Relaxed structures from a DFT study of interstitial Cu at the intrinsic stacking fault on (111) in ZnTe (F-43m)

They can include metastable forms and reference structures, such as a clean host or a free molecule. Learned potentials proposed many of the starting structures, and made any amorphous part.

A guest at one site (CuTe96Zn96, charge +1), relaxed in r2SCAN:
193
Lattice="12.9704 -7.4884 0 0 14.9769 0 0 0 28.2747" pbc="T T T"
Te 6.485 -3.744 2.623
Te 10.809 -3.744 2.622
Te 0.001 -0.001 2.622
Te 4.324 0 2.623
Te 8.647 0 2.623
Te 2.163 3.744 2.622
Te 6.487 3.745 2.623
Te 10.81 3.743 2.623
Te 0.001 7.487 2.623
Te 4.326 7.489 2.623
Te 8.649 7.489 2.623
Te 2.162 11.231 2.623
Zn 8.647 -4.992 3.495
Zn 2.163 -1.25 3.495
Zn 6.485 -1.248 3.497
Zn 10.809 -1.248 3.495
Zn 0.001 2.496 3.491
Zn 4.326 2.497 3.495
Zn 8.648 2.496 3.497
Zn 2.164 6.241 3.495
Zn 6.487 6.241 3.497
Zn 10.81 6.239 3.495
Zn 0.001 9.983 3.497
Zn 4.325 9.984 3.497
Te 8.645 -4.992 6.148
Te 10.808 -1.246 6.148
Te 0.001 2.496 6.144
Te 4.327 2.497 6.148
Te 2.165 6.242 6.148
Te 10.809 6.237 6.148
Te 2.163 13.726 6.148
Te 6.484 -1.247 6.15
Te 8.648 2.496 6.15
Te 6.489 6.242 6.15
Te 0.001 9.981 6.15
Te 4.325 9.984 6.15
Zn 10.808 -6.241 7.006
Zn 4.325 -2.498 7.024
Zn 8.646 -2.495 7.015
Zn 2.164 1.247 7.006
Zn 6.488 1.249 7.023
Zn 10.809 1.249 7.024
Zn 0.001 4.994 7.006
Zn 4.327 4.993 7.015
Zn 8.648 4.991 7.024
Zn 2.164 8.737 7.023
Zn 6.485 8.737 7.023
Zn 0.001 12.478 7.015
Te 8.641 -2.492 9.673
Te 2.169 1.244 9.665
Te 6.488 1.249 9.68
Te 10.808 1.248 9.68
Te 0.001 4.999 9.665
Te 4.332 4.996 9.673
Te 8.649 4.99 9.68
Te 2.165 8.737 9.68
Te 6.485 8.738 9.68
Te 10.804 8.733 9.665
Te 0.001 12.472 9.673
Te 4.324 12.478 9.68
Zn 10.809 -3.744 10.502
Zn 0.001 -0.002 10.502
Zn 4.329 -0.003 10.55
Zn 2.164 3.745 10.502
Zn 0.001 7.494 10.55
Zn 8.644 7.486 10.55
Zn 6.486 -3.744 10.559
Zn 8.648 0 10.559
Zn 6.487 3.744 10.559
Zn 10.81 3.744 10.559
Zn 4.325 7.488 10.559
Zn 2.163 11.232 10.559
Te 10.756 -3.713 13.19
Te 4.34 -0.009 13.217
Te 8.649 0.006 13.227
Te 6.491 3.74 13.226
Te 10.804 3.742 13.226
Te 2.217 3.775 13.19
Te 0.001 7.506 13.217
Te 4.323 7.494 13.226
Te 8.633 7.479 13.217
Te 2.169 11.23 13.227
Te 6.481 11.228 13.226
Te 0.001 14.914 13.19
Cu 0.001 2.496 13.59
Zn 2.224 1.212 14.149
Zn 10.806 1.248 14.142
Zn 6.488 1.251 14.142
Zn 8.65 4.989 14.142
Zn 0.001 5.063 14.149
Zn 2.167 8.736 14.142
Zn 6.484 8.74 14.142
Zn 10.748 8.701 14.149
Zn 4.322 12.477 14.142
Zn 8.542 -2.436 14.21
Zn 4.43 5.053 14.21
Zn 0.001 12.358 14.21
Te 4.324 -2.497 16.787
Te 8.644 -2.494 16.822
Te 2.168 1.245 16.786
Te 6.486 1.249 16.787
Te 10.809 1.248 16.787
Te 0.001 4.998 16.786
Te 4.328 4.994 16.822
Te 8.649 4.992 16.787
Te 2.163 8.736 16.787
Te 6.486 8.737 16.787
Te 10.805 8.733 16.786
Te 0.001 12.476 16.822
Zn 10.816 -3.748 17.683
Zn 0.001 0.007 17.683
Zn 4.335 -0.006 17.688
Zn 8.648 0.014 17.693
Zn 2.157 3.74 17.683
Zn 6.499 3.738 17.693
Zn 10.798 3.737 17.693
Zn 0.001 7.501 17.688
Zn 4.325 7.502 17.693
Zn 8.637 7.482 17.688
Zn 2.175 11.225 17.693
Zn 6.474 11.226 17.693
Te 10.811 -3.745 20.317
Te 0.001 0.001 20.317
Te 4.324 0 20.321
Te 8.647 0.002 20.326
Te 2.162 3.743 20.317
Te 6.489 3.744 20.326
Te 10.808 3.742 20.326
Te 0.001 7.487 20.321
Te 4.325 7.491 20.326
Te 8.649 7.489 20.321
Te 2.164 11.23 20.326
Te 6.483 11.232 20.326
Zn 8.647 -4.992 21.206
Zn 2.163 -1.249 21.206
Zn 6.485 -1.248 21.209
Zn 10.809 -1.248 21.206
Zn 0.001 2.496 21.207
Zn 4.325 2.496 21.206
Zn 8.648 2.496 21.216
Zn 2.163 6.241 21.206
Zn 6.487 6.241 21.209
Zn 10.81 6.239 21.206
Zn 0.001 9.983 21.209
Zn 4.324 9.984 21.216
Te 8.649 -4.992 23.845
Te 2.162 -1.248 23.845
Te 6.485 -1.248 23.848
Te 10.809 -1.249 23.845
Te 0.001 2.496 23.845
Te 4.323 2.496 23.845
Te 2.163 6.239 23.845
Te 6.487 6.241 23.848
Te 10.81 6.241 23.845
Te 0.001 9.983 23.848
Te 8.648 2.496 23.853
Te 4.324 9.984 23.853
Zn 10.81 -6.241 24.728
Zn 4.323 -2.495 24.73
Zn 8.647 -2.496 24.728
Zn 2.163 1.248 24.728
Zn 6.484 1.248 24.73
Zn 10.81 1.246 24.73
Zn 0.001 4.992 24.728
Zn 4.325 4.992 24.728
Zn 8.649 4.993 24.73
Zn 2.162 8.735 24.73
Zn 6.488 8.737 24.73
Zn 0.001 12.48 24.728
Te 10.81 -6.24 27.371
Te 4.323 -2.496 27.373
Te 8.647 -2.496 27.371
Te 2.162 1.248 27.371
Te 6.485 1.248 27.373
Te 10.81 1.247 27.373
Te 0.001 4.992 27.371
Te 4.325 4.992 27.371
Te 8.649 4.993 27.373
Te 2.163 8.735 27.373
Te 6.487 8.737 27.373
Te 0.001 12.48 27.371
Zn 6.486 -3.744 28.249
Zn 10.809 -3.744 28.248
Zn 0.001 -0.001 28.248
Zn 4.324 0 28.25
Zn 8.647 0 28.249
Zn 2.163 3.744 28.248
Zn 6.487 3.745 28.249
Zn 10.81 3.743 28.249
Zn 0.001 7.487 28.25
Zn 4.325 7.488 28.249
Zn 8.649 7.489 28.25
Zn 2.162 11.232 28.249

A guest at one site (CuTe96Zn96, charge +1), relaxed in r2SCAN:
193
Lattice="12.9704 -7.4884 0 0 14.9769 0 0 0 28.2747" pbc="T T T"
Zn 10.8 -3.753 -0.001
Zn 6.484 -3.727 0.003
Zn 4.278 -0.034 0.016
Zn 8.79 -0.038 0.024
Zn 2.109 3.723 0.016
Zn 6.521 3.766 0.05
Zn 10.817 3.756 0.005
Zn 0.014 7.479 0.003
Zn 8.661 7.491 0.005
Zn 12.957 7.482 0.002
Zn 4.362 7.633 0.024
Zn 2.149 11.231 -0.001
Te 10.802 -3.746 2.637
Te 4.314 -0.008 2.646
Te 8.642 0 2.643
Te 12.964 0 2.638
Te 2.149 3.741 2.646
Te 10.807 3.745 2.639
Te 4.321 7.485 2.643
Te 8.647 7.487 2.639
Te 12.966 7.486 2.639
Te 2.156 11.228 2.637
Te 6.481 11.228 2.638
Te 6.474 3.738 2.656
Zn 12.957 -4.998 3.533
Zn 6.477 -1.259 3.527
Zn 10.808 -1.255 3.531
Zn 4.303 2.485 3.533
Zn 8.654 2.498 3.529
Zn 12.967 2.495 3.53
Zn 2.148 6.239 3.527
Zn 6.49 6.246 3.529
Zn 10.807 6.24 3.531
Zn 4.317 9.988 3.531
Zn 8.644 9.983 3.53
Zn 2.149 13.721 3.533
Te 12.966 -4.994 6.169
Te 6.484 -1.249 6.164
Te 10.806 -1.249 6.167
Te 4.319 2.494 6.169
Te 8.644 2.495 6.166
Te 12.967 2.495 6.167
Te 2.16 6.24 6.164
Te 6.483 6.239 6.166
Te 10.807 6.24 6.168
Te 4.321 9.983 6.167
Te 8.644 9.983 6.167
Te 2.158 13.726 6.169
Zn 8.645 -2.498 7.051
Zn 12.969 -2.497 7.05
Zn 2.156 1.245 7.052
Zn 6.483 1.246 7.05
Zn 10.807 1.247 7.051
Zn 4.32 4.992 7.05
Zn 8.646 4.992 7.051
Zn 12.967 4.99 7.053
Zn 2.158 8.736 7.051
Zn 6.483 8.736 7.051
Zn 10.805 8.735 7.053
Zn 4.322 12.48 7.05
Te 10.807 -6.241 9.694
Te 4.323 -2.496 9.692
Te 8.646 -2.496 9.692
Te 2.16 1.248 9.693
Te 6.484 1.248 9.691
Te 10.807 1.247 9.692
Te -0.001 4.993 9.692
Te 4.322 4.992 9.691
Te 8.645 4.992 9.692
Te 2.161 8.736 9.692
Te 6.483 8.736 9.692
Te -0.001 12.48 9.694
Zn 12.969 -7.489 10.579
Zn 6.484 -3.745 10.577
Zn 10.808 -3.744 10.577
Zn 4.322 0 10.577
Zn 8.646 0 10.577
Zn 2.161 3.744 10.577
Zn 6.484 3.744 10.577
Zn 10.808 3.744 10.577
Zn -0.001 7.489 10.577
Zn 4.322 7.488 10.577
Zn 8.645 7.489 10.577
Zn 2.161 11.233 10.577
Te 6.486 -3.744 13.232
Te 10.809 -3.743 13.232
Te 0 0.001 13.234
Te 4.323 0.001 13.232
Te 8.647 0.001 13.233
Te 2.162 3.745 13.232
Te 6.486 3.745 13.232
Te 10.81 3.744 13.231
Te 0 7.489 13.232
Te 4.323 7.489 13.233
Te 8.647 7.491 13.231
Te 2.162 11.233 13.232
Zn 10.809 -6.239 14.118
Zn 4.324 -2.495 14.117
Zn 8.647 -2.496 14.118
Zn 2.162 1.249 14.118
Zn 6.485 1.249 14.117
Zn 10.809 1.248 14.119
Zn 0.001 4.993 14.117
Zn 4.323 4.993 14.117
Zn 8.649 4.994 14.113
Zn 2.162 8.737 14.118
Zn 6.485 8.737 14.119
Zn 0 12.481 14.118
Te 10.81 -6.238 16.776
Te 4.326 -2.495 16.776
Te 8.649 -2.495 16.777
Te 2.162 1.249 16.778
Te 6.487 1.249 16.777
Te 10.811 1.249 16.777
Te 0.001 4.995 16.776
Te 4.325 4.995 16.777
Te 8.655 4.998 16.771
Te 2.163 8.739 16.777
Te 6.487 8.739 16.777
Te 0.002 12.482 16.776
Zn 4.324 0 17.649
Zn 2.161 3.746 17.649
Zn 6.495 3.751 17.635
Zn 6.488 -3.742 17.655
Zn 10.811 -3.743 17.654
Zn -0.001 0 17.654
Zn 8.65 0.001 17.653
Zn 10.812 3.745 17.655
Zn 0.003 7.491 17.655
Zn 4.325 7.492 17.653
Zn 8.648 7.493 17.655
Zn 2.164 11.235 17.654
Te 6.489 -3.742 20.307
Te 10.815 -3.742 20.306
Te 4.324 -0.006 20.309
Te 8.652 -0.002 20.307
Te 2.156 3.75 20.309
Te 10.817 3.746 20.308
Te 6.523 3.767 20.293
Te 0.003 7.492 20.307
Te 4.324 7.496 20.307
Te 8.652 7.496 20.308
Te 12.966 7.487 20.307
Te 2.166 11.238 20.306
Zn 4.358 2.517 21.039
Zn 8.653 -4.985 21.183
Zn 12.965 -5.001 21.187
Zn 6.495 -1.248 21.179
Zn 10.816 -1.249 21.183
Zn 8.666 2.488 21.179
Zn 2.166 6.25 21.179
Zn 10.806 6.24 21.189
Zn 6.487 6.263 21.179
Zn 0.008 9.988 21.183
Zn 4.325 9.992 21.183
Zn 2.151 13.73 21.187
Te 8.646 -4.989 23.836
Te 12.954 -4.996 23.839
Te 6.474 -1.27 23.837
Te 10.807 -1.251 23.836
Te 4.279 2.471 23.791
Te 8.653 2.496 23.838
Te 2.137 6.243 23.837
Te 6.487 6.247 23.838
Te 10.801 6.237 23.842
Te 0.001 9.984 23.836
Te 4.32 9.986 23.836
Te 2.149 13.718 23.839
Zn 8.653 -2.497 24.721
Zn 12.954 -2.509 24.733
Zn 2.109 1.219 24.738
Zn 6.523 1.198 24.686
Zn 10.819 1.24 24.712
Zn 8.646 4.993 24.726
Zn 12.958 4.986 24.728
Zn 4.298 5.052 24.686
Zn 2.163 8.744 24.721
Zn 10.796 8.73 24.728
Zn 6.483 8.751 24.712
Zn 4.303 12.474 24.733
Cu 5.327 3.076 26.083
Te 10.81 -6.241 27.375
Te 8.646 -2.495 27.37
Te 12.954 -2.497 27.377
Te 2.154 1.244 27.379
Te 6.497 1.189 27.417
Te 10.848 1.269 27.361
Te 4.277 5.034 27.417
Te 8.65 4.995 27.377
Te 2.162 8.736 27.37
Te 6.523 8.761 27.361
Te -0.001 12.483 27.375
Te 4.314 12.469 27.377

A guest at one site (CuTe96Zn96, charge +1), relaxed in r2SCAN:
193
Lattice="12.9704 -7.4884 0 0 14.9769 0 0 0 28.2747" pbc="T T T"
Cu 2.161 0.087 1.34
Te 10.802 -3.73 2.634
Te 8.645 -0.001 2.626
Te 10.807 3.699 2.618
Te 2.162 3.753 2.636
Te 6.491 3.758 2.633
Te 0.002 7.488 2.631
Te 4.321 7.487 2.631
Te 8.648 7.488 2.626
Te 2.162 11.228 2.634
Te 6.487 11.187 2.618
Te 4.381 0.019 2.673
Te 12.912 7.508 2.674
Zn 8.662 -5.001 3.534
Zn 12.962 -4.936 3.548
Zn 10.812 -1.237 3.53
Zn 8.632 2.488 3.534
Zn 4.331 2.552 3.547
Zn 2.162 6.255 3.533
Zn 6.481 6.251 3.53
Zn 0.006 9.971 3.536
Zn 4.318 9.971 3.536
Zn 6.589 -1.354 3.554
Zn 10.704 6.135 3.554
Zn 2.162 13.686 3.583
Te 8.643 -4.987 6.169
Te 12.967 -4.98 6.178
Te 2.161 -1.235 6.188
Te 6.482 -1.244 6.174
Te 10.806 -1.241 6.168
Te 4.325 2.509 6.177
Te 8.649 2.501 6.169
Te 2.161 6.245 6.17
Te 6.486 6.247 6.168
Te 10.81 6.244 6.174
Te 0 9.985 6.171
Te 4.321 9.984 6.17
Zn 10.803 -6.228 7.058
Zn 8.652 -2.493 7.062
Zn 12.968 -2.481 7.064
Zn 2.161 1.272 7.064
Zn 6.49 1.26 7.058
Zn 10.808 1.251 7.06
Zn 4.324 5.007 7.063
Zn 8.641 4.996 7.061
Zn 12.967 4.985 7.061
Zn 2.161 8.738 7.063
Zn 6.485 8.739 7.06
Zn 4.325 12.473 7.061
Te 10.807 -6.239 9.695
Te 4.322 -2.494 9.697
Te 8.645 -2.494 9.698
Te 12.968 -2.492 9.7
Te 6.484 1.249 9.695
Te 2.16 1.253 9.699
Te 10.807 1.251 9.698
Te 4.323 4.996 9.699
Te 8.646 4.994 9.697
Te 2.16 8.738 9.699
Te 6.484 8.739 9.697
Te -0.001 12.483 9.697
Zn 12.968 -7.486 10.586
Zn 6.484 -3.743 10.587
Zn 10.807 -3.743 10.586
Zn 4.323 0.003 10.586
Zn 8.647 0.002 10.587
Zn 12.968 0.004 10.589
Zn 2.16 3.75 10.588
Zn 6.484 3.746 10.586
Zn 10.807 3.746 10.587
Zn 4.323 7.492 10.589
Zn 8.644 7.491 10.587
Zn 2.161 11.233 10.588
Te 6.484 -3.744 13.237
Te 10.807 -3.745 13.237
Te -0.001 0 13.237
Te 4.322 0 13.236
Te 8.646 0 13.237
Te 12.968 0 13.239
Te 2.16 3.745 13.238
Te 6.484 3.743 13.236
Te 10.807 3.744 13.237
Te 4.323 7.488 13.239
Te 8.645 7.488 13.237
Te 2.161 11.233 13.238
Zn 4.322 -2.496 14.127
Zn 8.646 -2.497 14.127
Zn 12.968 -2.497 14.128
Zn 2.16 1.248 14.127
Zn 6.484 1.247 14.127
Zn 10.807 1.248 14.128
Zn 4.323 4.992 14.127
Zn 8.645 4.992 14.126
Zn 12.969 4.992 14.127
Zn 2.16 8.736 14.126
Zn 6.484 8.736 14.127
Zn 10.807 8.736 14.127
Te 8.647 -2.499 16.781
Te 2.162 1.246 16.781
Te 6.485 1.245 16.78
Te 10.808 1.246 16.781
Te 0 4.99 16.781
Te 4.323 4.99 16.781
Te 8.646 4.99 16.78
Te 2.161 8.733 16.779
Te 6.485 8.734 16.781
Te 10.808 8.734 16.78
Te 0 12.479 16.781
Te 4.324 12.479 16.781
Zn 10.809 -3.747 17.66
Zn 4.324 -0.002 17.66
Zn 8.647 -0.003 17.661
Zn 2.162 3.742 17.661
Zn 6.485 3.741 17.66
Zn 10.808 3.742 17.661
Zn -0.001 7.486 17.661
Zn 4.324 7.486 17.661
Zn 8.646 7.486 17.661
Zn 2.162 11.228 17.657
Zn 6.485 11.23 17.661
Zn 0 14.975 17.66
Te 10.808 -3.748 20.31
Te 4.324 -0.004 20.31
Te 8.648 -0.004 20.31
Te 2.162 3.742 20.312
Te 6.486 3.74 20.309
Te 10.808 3.74 20.31
Te 0 7.485 20.31
Te 4.324 7.485 20.31
Te 8.646 7.484 20.31
Te 2.162 11.222 20.305
Te 6.486 11.229 20.31
Te -0.001 14.973 20.31
Zn 6.487 -1.253 21.182
Zn 10.81 -1.252 21.183
Zn -0.001 2.494 21.178
Zn 4.325 2.494 21.178
Zn 8.647 2.491 21.184
Zn 12.969 2.492 21.184
Zn 2.162 6.24 21.184
Zn 6.485 6.236 21.183
Zn 10.807 6.236 21.182
Zn 4.326 9.98 21.184
Zn 8.647 9.979 21.184
Zn 2.162 13.717 21.164
Te 12.964 -4.991 23.839
Te 6.491 -1.253 23.838
Te 10.811 -1.256 23.837
Te 4.33 2.497 23.839
Te 8.648 2.491 23.838
Te 12.967 2.487 23.839
Te 2.162 6.244 23.838
Te 6.484 6.233 23.836
Te 10.804 6.235 23.837
Te 4.327 9.976 23.839
Te 8.647 9.979 23.838
Te 2.162 13.684 23.824
Zn 2.162 1.207 24.572
Zn 8.652 -2.503 24.714
Zn 6.491 1.239 24.709
Zn 10.807 1.238 24.714
Zn 0.006 5 24.718
Zn 4.318 5 24.717
Zn 8.642 4.985 24.713
Zn 12.953 4.979 24.711
Zn 2.162 8.739 24.72
Zn 6.488 8.727 24.714
Zn 10.804 8.727 24.709
Zn 4.341 12.467 24.711
Te 2.162 1.298 27.323
Te 10.795 -6.221 27.368
Te 8.649 -2.495 27.367
Te 12.967 -2.481 27.37
Te 10.807 1.246 27.367
Te 6.499 1.267 27.368
Te 4.327 5.008 27.37
Te 8.645 4.994 27.367
Te 12.966 4.987 27.369
Te 2.162 8.745 27.373
Te 6.488 8.734 27.366
Te 4.328 12.475 27.369
Zn 6.499 -3.75 28.243
Zn 4.387 -0.009 28.217
Zn 10.796 3.738 28.243
Zn 12.907 7.48 28.217
Zn 10.813 -3.724 28.264
Zn 8.652 -0.005 28.252
Zn 2.162 3.804 28.269
Zn 6.482 3.764 28.263
Zn 0 7.503 28.259
Zn 4.324 7.502 28.259
Zn 8.643 7.483 28.251
Zn 2.162 11.233 28.258

A guest at one site (CuTe96Zn96, charge +1), relaxed in r2SCAN:
193
Lattice="12.9704 -7.4884 0 0 14.9769 0 0 0 28.2747" pbc="T T T"
Te 10.795 -3.737 2.616
Te 4.32 0.001 2.623
Te 8.643 0.003 2.624
Te 12.966 0.003 2.626
Te 2.158 3.747 2.623
Te 6.486 3.749 2.622
Te 10.804 3.745 2.626
Te 4.32 7.49 2.626
Te 8.642 7.49 2.626
Te 12.965 7.489 2.623
Te 2.157 11.229 2.622
Te 6.48 11.234 2.624
Zn 12.956 -4.985 3.471
Zn 6.483 -1.247 3.495
Zn 10.804 -1.244 3.499
Zn 4.326 2.501 3.483
Zn 8.643 2.497 3.501
Zn 12.965 2.499 3.503
Zn 2.158 6.244 3.497
Zn 6.48 6.243 3.503
Zn 10.803 6.241 3.497
Zn 4.32 9.986 3.501
Zn 8.64 9.985 3.499
Zn 2.158 13.724 3.483
Te 12.926 -4.968 6.129
Te 6.487 -1.25 6.15
Te 4.338 2.506 6.143
Te 2.159 13.71 6.143
Te 10.802 -1.242 6.153
Te 8.642 2.498 6.155
Te 12.967 2.499 6.157
Te 2.16 6.246 6.152
Te 6.48 6.241 6.157
Te 10.802 6.238 6.152
Te 4.319 9.987 6.155
Te 8.637 9.986 6.153
Zn 2.131 1.265 6.815
Zn 4.337 -2.497 7.032
Zn 8.648 -2.497 7.033
Zn 12.968 -2.473 7.025
Zn 6.492 1.236 7.032
Zn 10.804 1.252 7.034
Zn 4.316 5.002 7.032
Zn 8.64 4.991 7.032
Zn 12.957 4.993 7.032
Zn 2.159 8.742 7.032
Zn 6.479 8.737 7.034
Zn 10.787 8.727 7.026
Te 2.22 1.214 9.579
Te 10.806 -6.238 9.68
Te 8.649 -2.498 9.684
Te 12.966 -2.495 9.68
Te 6.504 1.243 9.685
Te 10.816 1.247 9.686
Te 4.337 4.987 9.691
Te 8.654 4.991 9.684
Te 2.165 8.73 9.684
Te 6.49 8.73 9.686
Te 0.011 12.47 9.691
Te 4.336 12.466 9.685
Zn 2.17 3.778 10.529
Zn 12.945 7.464 10.529
Zn 10.805 -3.743 10.569
Zn 4.373 -0.029 10.576
Zn 8.663 -0.006 10.578
Zn 6.503 3.736 10.57
Zn 10.808 3.739 10.575
Zn 0.005 7.492 10.578
Zn 4.327 7.491 10.575
Zn 8.646 7.482 10.578
Zn 2.178 11.221 10.57
Zn 6.498 11.221 10.578
Cu 1.435 1.666 11.958
Te 10.791 -3.735 13.227
Te 4.33 -0.005 13.243
Te 8.65 -0.001 13.234
Te 12.965 0.005 13.235
Te 6.517 3.727 13.226
Te 10.811 3.748 13.231
Te 4.321 7.484 13.231
Te 8.639 7.489 13.235
Te 2.192 11.213 13.226
Te 6.487 11.229 13.234
Te 2.143 3.789 13.274
Te 12.921 7.48 13.274
Zn 8.632 -2.489 14.142
Zn 6.501 1.242 14.148
Zn 10.804 1.251 14.139
Zn 4.425 5.012 14.145
Zn 8.66 5.002 14.147
Zn 2.159 8.719 14.147
Zn 6.48 8.737 14.139
Zn 0.033 12.382 14.145
Zn 4.336 12.469 14.148
Zn 10.752 -6.198 14.162
Zn 12.905 -2.469 14.162
Zn 2.22 1.214 14.291
Te 10.793 -6.232 16.8
Te 8.64 -2.493 16.788
Te 12.955 -2.488 16.8
Te 6.484 1.25 16.791
Te 10.803 1.252 16.786
Te 4.32 4.993 16.782
Te 8.642 4.996 16.79
Te 12.968 4.994 16.783
Te 2.156 8.738 16.79
Te 6.478 8.739 16.786
Te 4.321 12.48 16.791
Te 2.157 1.25 16.865
Zn 10.794 -3.736 17.695
Zn 4.347 -0.014 17.702
Zn 8.646 0.001 17.684
Zn 12.962 0.012 17.687
Zn 6.484 3.745 17.684
Zn 10.801 3.744 17.68
Zn 2.152 3.777 17.693
Zn 4.319 7.495 17.68
Zn 8.632 7.489 17.687
Zn 12.937 7.48 17.693
Zn 2.16 11.233 17.684
Zn 6.484 11.232 17.684
Te 10.801 -3.741 20.328
Te 4.322 0 20.333
Te 8.643 0.002 20.321
Te 12.964 0.004 20.323
Te 6.481 3.747 20.32
Te 10.805 3.747 20.317
Te 2.157 3.751 20.326
Te 4.318 7.489 20.317
Te 8.64 7.49 20.323
Te 12.961 7.487 20.326
Te 2.156 11.233 20.32
Te 6.48 11.234 20.321
Zn 12.963 -4.989 21.205
Zn 6.486 -1.25 21.209
Zn 10.803 -1.243 21.208
Zn 4.322 2.5 21.206
Zn 8.644 2.498 21.203
Zn 12.964 2.499 21.206
Zn 2.156 6.249 21.208
Zn 6.479 6.243 21.206
Zn 10.798 6.239 21.208
Zn 4.319 9.985 21.203
Zn 8.639 9.986 21.208
Zn 2.156 13.727 21.206
Te 12.966 -4.99 23.846
Te 6.481 -1.247 23.849
Te 10.803 -1.245 23.849
Te 4.319 2.499 23.847
Te 8.642 2.499 23.845
Te 12.965 2.499 23.847
Te 2.157 6.243 23.848
Te 6.48 6.242 23.847
Te 10.803 6.242 23.848
Te 4.318 9.986 23.845
Te 8.641 9.986 23.849
Te 2.156 13.73 23.847
Zn 10.803 -6.239 24.727
Zn 8.642 -2.494 24.727
Zn 12.965 -2.494 24.727
Zn 2.157 1.25 24.726
Zn 6.481 1.251 24.726
Zn 10.804 1.251 24.728
Zn 4.319 4.995 24.728
Zn 8.641 4.994 24.727
Zn 12.965 4.994 24.728
Zn 2.157 8.739 24.727
Zn 6.479 8.738 24.728
Zn 4.318 12.481 24.726
Te 10.803 -6.239 27.372
Te 8.639 -2.493 27.372
Te 12.965 -2.494 27.372
Te 2.157 1.25 27.372
Te 6.481 1.251 27.372
Te 10.804 1.25 27.374
Te 4.319 4.995 27.373
Te 8.643 4.995 27.373
Te 12.965 4.994 27.373
Te 2.157 8.737 27.373
Te 6.48 8.738 27.374
Te 4.318 12.482 27.372
Zn 12.965 -7.487 28.246
Zn 10.801 -3.741 28.242
Zn 4.319 0.002 28.246
Zn 8.642 0.003 28.249
Zn 2.157 3.747 28.246
Zn 6.482 3.747 28.246
Zn 2.157 11.233 28.246
Zn 6.48 11.234 28.249
Zn 12.965 0.002 28.25
Zn 10.804 3.746 28.251
Zn 4.319 7.491 28.25
Zn 8.642 7.49 28.25
